Relaxed structures from a DFT study of these cases:
- Mo(C6H6)2 adsorbed on a full inhibitor layer of aniline (bound by aniline → C6H6N* + ½ H2; 4.5 per nm²) on bare TiN(100)
- the reaction Mo(C6H6)2 → C12H11Mo* + H* (by C-H scission, on the surface's metal atoms) at a full inhibitor layer of aniline (bound by aniline → C6H6N* + ½ H2; 4.5 per nm²) on bare TiN(100)
- the reaction [C6H6N]* + Mo(C6H6)2 → [C6H6N]Mo(C6H6)* + C6H6 at a full inhibitor layer of aniline (bound by aniline → C6H6N* + ½ H2; 4.5 per nm²) on bare TiN(100)
- Mo(C6H6)2 adsorbed on a full inhibitor layer of aniline (bound by aniline → C6H6N* + ½ H2; 4.5 per nm²), less one molecule per cell, on bare TiN(100)
- the reaction Mo(C6H6)2 → C12H11Mo* + H* (by C-H scission, on the surface's metal atoms) at a full inhibitor layer of aniline (bound by aniline → C6H6N* + ½ H2; 4.5 per nm²), less one molecule per cell, on bare TiN(100)
- the reaction [C6H6N]* + Mo(C6H6)2 → [C6H6N]Mo(C6H6)* + C6H6 at a full inhibitor layer of aniline (bound by aniline → C6H6N* + ½ H2; 4.5 per nm²), less one molecule per cell, on bare TiN(100)

They can include metastable forms and reference structures, such as a clean host or a free molecule. Learned potentials proposed many of the starting structures, and made any amorphous part.

A slab (C54H54MoN87Ti80), relaxed in r2SCAN+rVV10 with the first 80 atoms held:
276
Lattice="13.3585 0 0 0 13.3585 0 0 0 30" pbc="T T F"
N 0 0 6
N 6.679 0 6
Ti 4.676 0.668 6
Ti 11.355 0.668 6
N 2.672 1.336 6
N 9.351 1.336 6
Ti 0.668 2.004 6
Ti 7.347 2.004 6
N 5.343 2.672 6
N 12.023 2.672 6
Ti 3.34 3.34 6
Ti 10.019 3.34 6
N 1.336 4.008 6
N 8.015 4.008 6
Ti 6.011 4.676 6
Ti 12.691 4.676 6
N 4.008 5.343 6
N 10.687 5.343 6
Ti 2.004 6.011 6
Ti 8.683 6.011 6
N 0 6.679 6
N 6.679 6.679 6
Ti 4.676 7.347 6
Ti 11.355 7.347 6
N 2.672 8.015 6
N 9.351 8.015 6
Ti 0.668 8.683 6
Ti 7.347 8.683 6
N 5.343 9.351 6
N 12.023 9.351 6
Ti 3.34 10.019 6
Ti 10.019 10.019 6
N 1.336 10.687 6
N 8.015 10.687 6
Ti 6.011 11.355 6
Ti 12.691 11.355 6
N 4.008 12.023 6
N 10.687 12.023 6
Ti 2.004 12.691 6
Ti 8.683 12.691 6
Ti 0 0 8.112
Ti 6.679 0 8.112
N 4.676 0.668 8.112
N 11.355 0.668 8.112
Ti 2.672 1.336 8.112
Ti 9.351 1.336 8.112
N 0.668 2.004 8.112
N 7.347 2.004 8.112
Ti 5.343 2.672 8.112
Ti 12.023 2.672 8.112
N 3.34 3.34 8.112
N 10.019 3.34 8.112
Ti 1.336 4.008 8.112
Ti 8.015 4.008 8.112
N 6.011 4.676 8.112
N 12.691 4.676 8.112
Ti 4.008 5.343 8.112
Ti 10.687 5.343 8.112
N 2.004 6.011 8.112
N 8.683 6.011 8.112
Ti 0 6.679 8.112
Ti 6.679 6.679 8.112
N 4.676 7.347 8.112
N 11.355 7.347 8.112
Ti 2.672 8.015 8.112
Ti 9.351 8.015 8.112
N 0.668 8.683 8.112
N 7.347 8.683 8.112
Ti 5.343 9.351 8.112
Ti 12.023 9.351 8.112
N 3.34 10.019 8.112
N 10.019 10.019 8.112
Ti 1.336 10.687 8.112
Ti 8.015 10.687 8.112
N 6.011 11.355 8.112
N 12.691 11.355 8.112
Ti 4.008 12.023 8.112
Ti 10.687 12.023 8.112
N 2.004 12.691 8.112
N 8.683 12.691 8.112
N 0.002 0.008 10.24
Ti 11.349 0.641 10.208
Ti 4.695 0.657 10.216
N 2.675 1.331 10.235
N 9.354 1.334 10.245
Ti 0.676 2.033 10.227
N 5.342 2.678 10.244
N 12.017 2.678 10.245
Ti 3.317 3.354 10.222
Ti 9.992 3.351 10.233
Ti 6.059 4.686 10.236
Ti 12.729 4.692 10.231
N 10.685 5.341 10.248
Ti 1.956 5.995 10.223
Ti 8.641 5.993 10.226
Ti 4.697 7.328 10.216
Ti 11.374 7.328 10.218
N 2.677 8.005 10.233
N 9.356 8.013 10.243
Ti 0.67 8.682 10.228
Ti 7.347 8.672 10.226
N 12.016 9.349 10.238
N 5.342 9.355 10.237
Ti 3.321 10.031 10.208
Ti 10.006 10.055 10.235
Ti 12.711 11.348 10.221
Ti 6.045 11.373 10.245
N 4.011 12.023 10.238
Ti 1.986 12.673 10.227
Ti 8.665 12.688 10.239
N 6.681 0.01 10.265
Ti 7.358 2.006 10.256
N 1.337 4.007 10.258
N 8.017 3.997 10.272
N 4.008 5.343 10.252
N 6.677 6.683 10.258
N 13.354 6.686 10.262
N 1.337 10.68 10.252
N 8.015 10.682 10.252
N 10.686 12.022 10.255
N 11.373 0.689 12.245
Ti 2.659 1.341 12.224
Ti 5.345 2.67 12.227
Ti 12.041 2.666 12.237
Ti 4.001 5.347 12.244
Ti 10.675 5.337 12.235
Ti 2.666 8.019 12.212
Ti 9.349 8.023 12.223
Ti 5.346 9.345 12.219
Ti 12.031 9.352 12.224
Ti 3.994 12.022 12.234
N 4.639 0.674 12.311
Ti 9.372 1.331 12.258
N 3.361 3.332 12.339
N 10.039 3.327 12.347
N 6.002 4.676 12.345
N 2.014 6.021 12.325
N 8.695 6.018 12.322
N 4.641 7.346 12.316
N 11.321 7.346 12.326
N 0.672 8.688 12.339
N 7.356 8.692 12.341
N 3.364 10.002 12.314
N 12.696 11.337 12.299
N 8.681 12.692 12.312
Ti 13.343 13.352 12.255
N 0.667 2.002 12.351
N 7.351 2.018 12.399
N 12.678 4.68 12.356
N 10.038 10.009 12.359
Ti 8.029 10.683 12.369
N 6.004 11.35 12.363
Ti 10.693 12.008 12.389
N 2.003 12.703 12.354
Ti 1.366 3.999 12.525
Ti 6.653 6.695 12.486
Ti 13.32 6.669 12.511
Ti 1.374 10.678 12.484
Ti 6.637 13.334 12.488
Ti 8.036 3.986 12.616
H 2.626 8.297 14.446
N 6.442 0.117 14.496
H 2.783 1.771 14.477
N 1.46 4.111 14.501
H 8.14 5.344 14.503
N 13.241 6.878 14.494
N 6.559 7 14.465
N 1.547 10.781 14.476
H 5.223 11.069 14.544
H 9.27 11.441 14.517
N 8.156 4.322 14.562
H 5.269 4.656 14.619
N 8.328 10.967 14.618
C 10.788 12.572 14.584
H 0.431 7.702 14.732
H 7.023 7.866 14.726
H 9.891 8.824 14.674
H 9.055 0.511 14.751
C 10.144 0.472 14.836
H 6.733 1.051 14.768
H 11.756 4.648 14.76
H 1.094 5.016 14.795
H 12.725 11.596 14.75
H 1.4 11.731 14.8
C 12.204 12.54 14.826
H 7.684 11.718 14.868
C 12.948 0.357 15.161
C 10.856 1.652 15.19
C 12.266 1.597 15.346
H 0.654 0.319 15.367
H 10.324 2.579 15.365
C 2.348 8.679 15.424
C 2.437 2.1 15.455
C 5.207 5.263 15.517
C 5.847 6.517 15.539
C 1.809 9.974 15.548
C 5.194 11.613 15.483
C 1.788 3.343 15.58
C 12.635 6.415 15.637
C 9.344 8.981 15.602
C 5.787 12.891 15.558
H 8.023 1.884 15.714
H 12.821 2.475 15.652
C 11.883 5.222 15.674
C 8.477 10.068 15.713
C 8.127 4.019 15.904
H 3.193 0.341 16.405
C 8.029 2.715 16.403
H 3.023 6.891 16.377
H 8.281 6.075 16.495
C 2.613 7.883 16.525
H 4.281 9.992 16.533
C 2.705 1.297 16.552
H 4.234 3.732 16.649
H 10.257 7.32 16.594
C 4.677 10.996 16.615
Mo 11.353 0.014 16.692
C 4.663 4.726 16.677
C 5.815 7.241 16.747
C 9.578 8.155 16.693
C 5.744 0.178 16.812
H 13.327 8.06 16.839
H 6.274 8.222 16.773
H 6.102 1.196 16.881
C 1.472 3.762 16.895
H 10.822 3.812 16.898
C 11.389 4.735 16.878
C 8.188 5.06 16.853
C 12.801 7.114 16.853
C 7.861 10.321 16.938
C 1.574 10.429 16.862
H 0.998 4.728 17.034
H 7.225 11.189 17.047
H 1.205 11.442 16.985
C 2.368 1.721 17.834
C 7.958 2.475 17.769
C 2.362 8.353 17.81
C 4.696 5.43 17.875
C 5.267 6.7 17.894
C 8.953 8.404 17.91
C 4.705 11.626 17.854
C 5.236 12.911 17.936
C 1.758 2.966 17.989
C 12.319 6.609 18.047
C 8.092 9.488 18.026
C 1.842 9.636 17.965
H 10.147 10.844 17.951
H 12.623 10.884 17.951
H 7.863 1.454 18.115
C 11.614 5.409 18.075
C 8.107 4.817 18.207
C 10.662 11.764 18.184
C 12.074 11.789 18.179
H 8.846 12.913 18.438
H 0.484 13.037 18.423
C 9.929 12.942 18.456
C 12.76 12.997 18.453
C 10.614 0.795 18.721
C 12.03 0.819 18.721
H 2.598 1.102 18.692
C 7.989 3.515 18.687
H 2.565 7.725 18.667
H 4.312 11.125 18.73
H 4.285 4.99 18.776
H 5.288 7.278 18.812
H 9.15 7.759 18.758
H 5.237 0.088 18.88
H 10.062 1.708 18.904
H 12.558 1.753 18.877
H 8.124 5.653 18.896
H 1.507 3.329 18.98
H 11.223 5.012 19.003
H 12.484 7.169 18.962
H 7.604 9.705 18.97
H 1.65 10.028 18.959
H 7.914 3.317 19.75

A slab (C42H42N87Ti80), relaxed in r2SCAN+rVV10 with the first 80 atoms held:
251
Lattice="13.3585 0 0 0 13.3585 0 0 0 27.5" pbc="T T F"
N 0 0 6
N 6.679 0 6
Ti 4.676 0.668 6
Ti 11.355 0.668 6
N 2.672 1.336 6
N 9.351 1.336 6
Ti 0.668 2.004 6
Ti 7.347 2.004 6
N 5.343 2.672 6
N 12.023 2.672 6
Ti 3.34 3.34 6
Ti 10.019 3.34 6
N 1.336 4.008 6
N 8.015 4.008 6
Ti 6.011 4.676 6
Ti 12.691 4.676 6
N 4.008 5.343 6
N 10.687 5.343 6
Ti 2.004 6.011 6
Ti 8.683 6.011 6
N 0 6.679 6
N 6.679 6.679 6
Ti 4.676 7.347 6
Ti 11.355 7.347 6
N 2.672 8.015 6
N 9.351 8.015 6
Ti 0.668 8.683 6
Ti 7.347 8.683 6
N 5.343 9.351 6
N 12.023 9.351 6
Ti 3.34 10.019 6
Ti 10.019 10.019 6
N 1.336 10.687 6
N 8.015 10.687 6
Ti 6.011 11.355 6
Ti 12.691 11.355 6
N 4.008 12.023 6
N 10.687 12.023 6
Ti 2.004 12.691 6
Ti 8.683 12.691 6
Ti 0 0 8.112
Ti 6.679 0 8.112
N 4.676 0.668 8.112
N 11.355 0.668 8.112
Ti 2.672 1.336 8.112
Ti 9.351 1.336 8.112
N 0.668 2.004 8.112
N 7.347 2.004 8.112
Ti 5.343 2.672 8.112
Ti 12.023 2.672 8.112
N 3.34 3.34 8.112
N 10.019 3.34 8.112
Ti 1.336 4.008 8.112
Ti 8.015 4.008 8.112
N 6.011 4.676 8.112
N 12.691 4.676 8.112
Ti 4.008 5.343 8.112
Ti 10.687 5.343 8.112
N 2.004 6.011 8.112
N 8.683 6.011 8.112
Ti 0 6.679 8.112
Ti 6.679 6.679 8.112
N 4.676 7.347 8.112
N 11.355 7.347 8.112
Ti 2.672 8.015 8.112
Ti 9.351 8.015 8.112
N 0.668 8.683 8.112
N 7.347 8.683 8.112
Ti 5.343 9.351 8.112
Ti 12.023 9.351 8.112
N 3.34 10.019 8.112
N 10.019 10.019 8.112
Ti 1.336 10.687 8.112
Ti 8.015 10.687 8.112
N 6.011 11.355 8.112
N 12.691 11.355 8.112
Ti 4.008 12.023 8.112
Ti 10.687 12.023 8.112
N 2.004 12.691 8.112
N 8.683 12.691 8.112
N 0 0.006 10.248
Ti 4.691 0.656 10.226
Ti 11.373 0.662 10.245
N 9.356 1.33 10.246
Ti 0.671 2.019 10.223
Ti 7.344 1.986 10.232
N 5.338 2.675 10.244
Ti 3.316 3.342 10.233
Ti 6.06 4.679 10.228
Ti 12.718 4.676 10.237
N 4.011 5.342 10.246
Ti 1.96 6.015 10.219
Ti 8.637 6.004 10.235
Ti 4.713 7.329 10.225
Ti 11.38 7.322 10.221
N 2.684 8.011 10.23
N 9.357 8.009 10.24
Ti 0.675 8.688 10.21
Ti 7.344 8.682 10.21
N 5.336 9.363 10.239
N 12.016 9.354 10.229
Ti 3.309 10.038 10.21
Ti 9.992 10.042 10.2
Ti 6.053 11.377 10.224
Ti 12.735 11.353 10.221
N 4.009 12.024 10.247
Ti 1.976 12.685 10.248
Ti 8.647 12.681 10.223
N 6.675 0.003 10.258
N 2.674 1.33 10.254
N 12.014 2.678 10.253
Ti 9.989 3.357 10.251
N 1.339 4.012 10.252
N 8.018 3.997 10.267
N 10.682 5.341 10.253
N 6.679 6.681 10.256
N 13.355 6.683 10.253
N 1.339 10.686 10.261
N 8.015 10.683 10.255
N 10.692 12.025 10.255
Ti 9.354 1.331 12.235
Ti 5.334 2.649 12.225
Ti 4.02 5.339 12.232
Ti 2.674 8.015 12.206
Ti 9.354 8.032 12.217
Ti 5.342 9.355 12.213
Ti 12.023 9.364 12.204
Ti 3.997 12.037 12.232
N 4.648 0.67 12.343
Ti 2.632 1.367 12.29
N 0.661 2 12.265
N 7.343 1.975 12.308
Ti 12.05 2.655 12.274
N 5.994 4.669 12.329
N 12.677 4.688 12.347
Ti 10.681 5.335 12.251
N 2.02 6.041 12.338
N 4.675 7.355 12.348
N 11.339 7.363 12.34
N 0.665 8.684 12.264
N 7.332 8.688 12.258
N 3.364 10.019 12.346
N 10.063 10.02 12.281
N 12.681 11.346 12.344
Ti 10.689 12.016 12.257
N 8.7 12.672 12.333
Ti 13.353 13.331 12.315
N 11.34 0.661 12.37
N 3.359 3.348 12.351
N 10.017 3.336 12.393
Ti 1.387 4.073 12.429
N 8.691 6.03 12.358
N 6.008 11.364 12.365
N 2.01 12.66 12.358
Ti 8.014 3.989 12.53
Ti 6.66 6.712 12.522
Ti 13.313 6.712 12.499
Ti 8.045 10.668 12.483
Ti 1.368 10.656 12.563
Ti 6.669 13.339 12.592
N 8.265 10.135 14.384
N 6.741 0.201 14.538
N 7.731 3.93 14.502
N 1.379 4.144 14.522
H 10.739 6.339 14.49
N 6.765 6.812 14.517
N 0.015 6.874 14.5
H 0.432 9.553 14.529
N 1.202 10.219 14.496
H 4.238 7.712 14.606
H 7.724 9.309 14.631
H 6.878 4.458 14.679
H 0.655 4.834 14.717
H 9.61 12.416 14.717
H 7.072 1.141 14.751
H 7.679 6.461 14.797
H 0.954 7.1 14.823
H 5.714 11.11 14.838
C 0.148 0.196 14.924
C 1.93 1.848 14.925
H 10.013 2.607 14.861
C 0.974 2.905 14.867
C 1.514 0.534 14.966
H 2.981 2.112 15.003
H 13.201 12.52 15.038
H 2.243 13.102 15.049
H 11.522 0.993 15.134
C 12.574 1.239 15.054
C 12.962 2.567 15.062
H 12.238 3.368 15.2
C 9.213 10.388 15.34
H 3.445 11.467 15.298
C 9.913 11.611 15.387
C 11.222 6.235 15.459
C 12.587 6.554 15.586
C 6.026 7.119 15.645
C 4.694 7.574 15.579
C 8.218 3.442 15.689
C 6.154 11.52 15.74
C 6.692 12.813 15.705
C 9.441 2.752 15.773
C 1.625 10.424 15.791
C 2.799 11.125 16.102
H 8.974 8.476 16.293
C 9.505 9.422 16.324
H 9.42 5.619 16.428
C 10.817 11.855 16.415
H 11.302 12.818 16.49
C 10.462 5.883 16.564
H 2.951 8.206 16.646
H 13.329 9.338 16.643
C 3.966 7.836 16.731
H 6.559 4.183 16.849
H 7.63 0.977 16.896
C 7.511 3.664 16.891
C 13.14 6.505 16.883
C 6.587 6.975 16.931
H 5.814 9.75 16.885
C 0.871 9.903 16.863
C 6.227 10.751 16.889
C 7.23 13.33 16.897
C 9.946 2.353 17.003
H 7.614 6.636 17.021
H 0.835 6.738 17.009
H 10.907 1.856 17.054
C 10.423 9.67 17.325
C 11.077 10.899 17.388
C 3.156 11.368 17.419
H 4.057 11.931 17.627
C 11.02 5.845 17.835
C 12.369 6.163 17.981
C 4.532 7.666 17.99
C 6.808 11.256 18.047
C 7.292 12.561 18.046
C 8.027 3.263 18.111
C 5.853 7.237 18.075
H 10.627 8.9 18.062
C 9.253 2.607 18.181
C 1.254 10.119 18.175
H 11.783 11.111 18.18
C 2.389 10.87 18.467
H 10.42 5.558 18.688
H 3.96 7.887 18.882
H 6.869 10.642 18.937
H 7.736 12.984 18.94
H 7.46 3.458 19.015
H 12.831 6.135 18.962
H 6.323 7.11 19.044
H 0.651 9.704 18.977
H 9.66 2.295 19.134
H 2.679 11.058 19.493

A slab (C48H48MoN87Ti80), relaxed in r2SCAN+rVV10 with the first 80 atoms held:
264
Lattice="13.3585 0 0 0 13.3585 0 0 0 30" pbc="T T F"
N 0 0 6
N 6.679 0 6
Ti 4.676 0.668 6
Ti 11.355 0.668 6
N 2.672 1.336 6
N 9.351 1.336 6
Ti 0.668 2.004 6
Ti 7.347 2.004 6
N 5.343 2.672 6
N 12.023 2.672 6
Ti 3.34 3.34 6
Ti 10.019 3.34 6
N 1.336 4.008 6
N 8.015 4.008 6
Ti 6.011 4.676 6
Ti 12.691 4.676 6
N 4.008 5.343 6
N 10.687 5.343 6
Ti 2.004 6.011 6
Ti 8.683 6.011 6
N 0 6.679 6
N 6.679 6.679 6
Ti 4.676 7.347 6
Ti 11.355 7.347 6
N 2.672 8.015 6
N 9.351 8.015 6
Ti 0.668 8.683 6
Ti 7.347 8.683 6
N 5.343 9.351 6
N 12.023 9.351 6
Ti 3.34 10.019 6
Ti 10.019 10.019 6
N 1.336 10.687 6
N 8.015 10.687 6
Ti 6.011 11.355 6
Ti 12.691 11.355 6
N 4.008 12.023 6
N 10.687 12.023 6
Ti 2.004 12.691 6
Ti 8.683 12.691 6
Ti 0 0 8.112
Ti 6.679 0 8.112
N 4.676 0.668 8.112
N 11.355 0.668 8.112
Ti 2.672 1.336 8.112
Ti 9.351 1.336 8.112
N 0.668 2.004 8.112
N 7.347 2.004 8.112
Ti 5.343 2.672 8.112
Ti 12.023 2.672 8.112
N 3.34 3.34 8.112
N 10.019 3.34 8.112
Ti 1.336 4.008 8.112
Ti 8.015 4.008 8.112
N 6.011 4.676 8.112
N 12.691 4.676 8.112
Ti 4.008 5.343 8.112
Ti 10.687 5.343 8.112
N 2.004 6.011 8.112
N 8.683 6.011 8.112
Ti 0 6.679 8.112
Ti 6.679 6.679 8.112
N 4.676 7.347 8.112
N 11.355 7.347 8.112
Ti 2.672 8.015 8.112
Ti 9.351 8.015 8.112
N 0.668 8.683 8.112
N 7.347 8.683 8.112
Ti 5.343 9.351 8.112
Ti 12.023 9.351 8.112
N 3.34 10.019 8.112
N 10.019 10.019 8.112
Ti 1.336 10.687 8.112
Ti 8.015 10.687 8.112
N 6.011 11.355 8.112
N 12.691 11.355 8.112
Ti 4.008 12.023 8.112
Ti 10.687 12.023 8.112
N 2.004 12.691 8.112
N 8.683 12.691 8.112
N 13.356 0.005 10.246
Ti 4.69 0.656 10.225
Ti 11.373 0.665 10.243
N 2.672 1.331 10.247
N 9.355 1.33 10.246
Ti 0.668 2.016 10.219
Ti 7.344 1.988 10.229
N 5.337 2.676 10.243
Ti 3.315 3.342 10.232
Ti 6.061 4.68 10.228
Ti 12.717 4.672 10.243
N 4.011 5.342 10.246
Ti 1.961 6.014 10.218
Ti 8.639 6.003 10.237
Ti 4.714 7.331 10.227
Ti 11.381 7.322 10.224
N 2.684 8.011 10.23
N 9.357 8.008 10.241
Ti 0.674 8.686 10.213
Ti 7.345 8.684 10.209
N 5.337 9.364 10.24
N 12.016 9.352 10.231
Ti 3.31 10.039 10.21
Ti 9.992 10.039 10.2
Ti 6.053 11.377 10.226
Ti 12.735 11.351 10.221
N 4.01 12.024 10.247
Ti 1.976 12.686 10.245
Ti 8.645 12.68 10.224
N 6.675 0.004 10.26
N 12.014 2.677 10.256
Ti 9.989 3.356 10.252
N 1.338 4.011 10.25
N 8.018 3.998 10.267
N 10.683 5.34 10.255
N 6.68 6.682 10.257
N 13.355 6.682 10.256
N 1.339 10.685 10.259
N 8.015 10.683 10.257
N 10.69 12.025 10.253
Ti 9.351 1.331 12.233
Ti 5.331 2.652 12.224
Ti 4.023 5.341 12.232
Ti 2.676 8.014 12.204
Ti 9.357 8.032 12.219
Ti 5.34 9.356 12.217
Ti 12.025 9.36 12.207
Ti 4 12.038 12.232
Ti 10.686 12.016 12.25
N 4.646 0.671 12.34
Ti 2.633 1.364 12.282
N 0.657 2.004 12.261
N 7.342 1.984 12.3
Ti 12.05 2.648 12.29
N 3.36 3.343 12.345
N 5.994 4.672 12.334
Ti 10.683 5.335 12.253
N 2.026 6.038 12.335
N 0.668 8.684 12.272
N 7.331 8.69 12.252
N 3.363 10.019 12.347
N 10.065 10.02 12.278
N 12.681 11.344 12.343
N 2.013 12.662 12.349
N 8.695 12.671 12.34
Ti 13.352 13.324 12.323
N 11.333 0.656 12.357
N 10.014 3.335 12.396
Ti 1.384 4.065 12.412
N 12.682 4.687 12.361
N 8.693 6.028 12.355
N 4.675 7.355 12.355
N 11.34 7.36 12.355
N 6.008 11.368 12.376
Ti 8.009 3.988 12.535
Ti 6.665 6.716 12.513
Ti 13.319 6.705 12.494
Ti 8.039 10.667 12.484
Ti 1.373 10.66 12.55
Ti 6.67 13.35 12.589
N 8.274 10.098 14.375
N 6.726 0.321 14.531
N 7.717 3.96 14.511
N 1.479 4.105 14.514
N 6.819 6.85 14.513
N 0.09 6.866 14.498
N 1.229 10.299 14.504
H 2.909 1.852 14.633
H 10.835 6.256 14.637
H 4.35 7.904 14.618
H 7.806 9.221 14.593
H 0.427 9.675 14.58
H 7.004 1.288 14.699
H 6.88 4.515 14.676
H 0.82 4.853 14.746
C 1.84 1.702 14.83
H 7.716 6.455 14.787
H 1.03 7.146 14.772
C 13.273 0.2 14.876
C 1.287 0.418 14.884
H 9.953 2.583 14.883
C 0.949 2.86 14.912
H 5.939 11.159 14.902
H 9.352 12.482 14.856
H 1.948 12.927 14.894
C 12.409 1.326 15.018
H 12.888 12.555 15.014
H 11.346 1.142 15.11
C 12.889 2.609 15.062
H 12.228 3.458 15.225
H 3.505 11.57 15.209
C 9.238 10.379 15.309
C 9.776 11.674 15.447
C 11.372 6.183 15.581
C 12.735 6.533 15.625
C 6.133 7.257 15.64
C 4.826 7.783 15.585
C 8.238 3.553 15.717
C 6.682 12.993 15.733
C 9.427 2.81 15.805
H 5.035 2.961 15.782
C 1.704 10.518 15.777
C 6.29 11.65 15.8
C 2.885 11.233 16.037
H 9.31 8.368 16.071
C 9.708 9.372 16.176
H 4.299 5.327 16.341
Mo 2.195 3.258 16.535
C 10.687 11.943 16.463
C 4.352 3.149 16.604
H 11.032 12.958 16.613
H 9.646 5.546 16.671
C 10.69 5.826 16.735
C 4.131 8.099 16.745
H 3.128 8.504 16.671
H 0.093 9.432 16.703
C 7.083 0.262 16.927
H 7.347 1.312 16.907
C 7.593 3.893 16.925
C 3.95 4.488 16.929
H 6.673 4.464 16.887
C 0.011 6.5 16.886
H 1.061 6.773 16.941
C 6.716 7.131 16.919
C 0.992 10.013 16.884
C 9.943 2.441 17.039
H 7.73 6.754 16.996
H 6.136 9.89 16.994
C 6.413 10.935 16.98
H 4.087 1.043 17.071
H 10.877 1.896 17.091
C 10.642 9.647 17.158
C 11.128 10.944 17.319
C 3.281 11.502 17.338
C 3.838 2.054 17.365
H 4.19 12.063 17.509
H 10.985 8.844 17.802
C 3.047 4.711 18.006
C 11.33 5.802 17.969
C 12.679 6.143 18.032
C 4.708 7.922 17.997
C 6.013 7.443 18.07
H 11.841 11.173 18.101
C 6.872 11.548 18.14
C 7.178 12.907 18.109
C 9.297 2.787 18.221
C 8.115 3.518 18.15
H 2.706 5.715 18.216
C 1.411 10.26 18.18
C 2.898 2.27 18.409
C 2.548 11.026 18.421
C 2.468 3.601 18.692
H 2.438 1.427 18.907
H 10.787 5.512 18.859
H 4.157 8.177 18.894
H 7.511 0.058 19.007
H 13.201 6.131 18.983
H 6.495 7.317 19.033
H 0.837 9.857 19.008
H 7.586 3.795 19.056
H 6.972 10.978 19.055
H 9.712 2.492 19.177
H 1.693 3.77 19.428
H 2.873 11.234 19.432
